Relaxed point defects in MgRb2Zn2Si2H10 (C2/m)

Each is one defect in a periodic cell, named by the atoms that it adds and removes. Nearby atoms may have rearranged, and its site needn't be the most stable one. Unless it was free, the lattice is the bulk crystal's, which may come from another functional.

One Zn vacancy (H40Mg4Rb8Si8Zn7), relaxed in r2SCAN:
67
Lattice="0 -11.2323 0 9.9293 5.6161 -0.1593 -2.3093 -16.8484 9.9395" pbc="T T T"
Mg 9.846 -5.631 -0.065
Mg 9.881 -0.034 -0.131
Mg 4.976 -8.413 -0.028
H 6.74 -8.4 0.884
H 4.225 -6.787 0.903
H 1.794 -5.572 0.909
H 9.079 1.455 0.862
H 8.987 -7.096 0.997
H 8.907 -4.152 0.96
H 9.007 -1.456 1.029
H 1.414 -11.304 1.102
H 4.287 -9.68 1.073
H 4.134 -4.17 1.145
H 6.601 -2.777 1.078
Zn 8.261 -8.47 1.52
Zn 3.325 -5.595 1.607
Zn 8.237 -2.81 1.642
Rb 1.561 -2.746 1.93
Rb 1.808 -8.753 1.951
Rb 6.421 0.04 1.958
Rb 6.554 -5.772 2.44
H 4.011 -12.39 2.859
Si 8.106 -8.852 3.918
Si 2.935 -5.831 3.972
H 2.035 -11.986 4.079
Si 8.029 -2.884 4.069
H 8.075 -10.338 4.18
H 2.391 -7.21 4.216
Si 3.46 -12.384 4.255
H 1.759 -16.215 4.382
H 6.708 -8.484 4.368
H 6.93 -13.187 4.54
H 7.417 -4.194 4.497
H 3.452 -13.819 4.649
H 5.955 -11.05 5.341
H 4.112 -9.625 5.268
H 5.569 -6.573 5.312
H 5.166 -15.563 5.411
H 0.905 -14.175 5.446
H -0.321 -12.216 5.529
H 0.833 -9.251 5.453
H 0.413 -18.201 5.579
Si 4.47 -16.857 5.743
Si -0.468 -13.69 5.835
Si 4.519 -10.984 5.771
Si -0.244 -19.514 5.893
Rb 6.017 -19.643 7.491
Rb 6.018 -14.075 7.589
Rb 0.947 -22.439 7.883
Rb 0.929 -16.73 7.97
Zn 4.236 -16.878 8.165
Zn -0.744 -13.976 8.237
Zn 4.308 -11.294 8.164
Zn -0.664 -19.62 8.272
H 3.474 -12.63 8.632
H 3.476 -21.171 8.677
H 3.501 -15.484 8.685
H -1.584 -23.883 8.83
H -1.452 -20.991 8.829
H -1.557 -18.323 8.805
H 5.815 -16.913 8.753
H -1.557 -15.319 8.795
H 5.845 -11.261 8.76
H 3.394 -18.163 8.913
H 0.801 -13.95 8.891
H 0.88 -19.541 9.087
Mg 2.776 -19.865 9.81
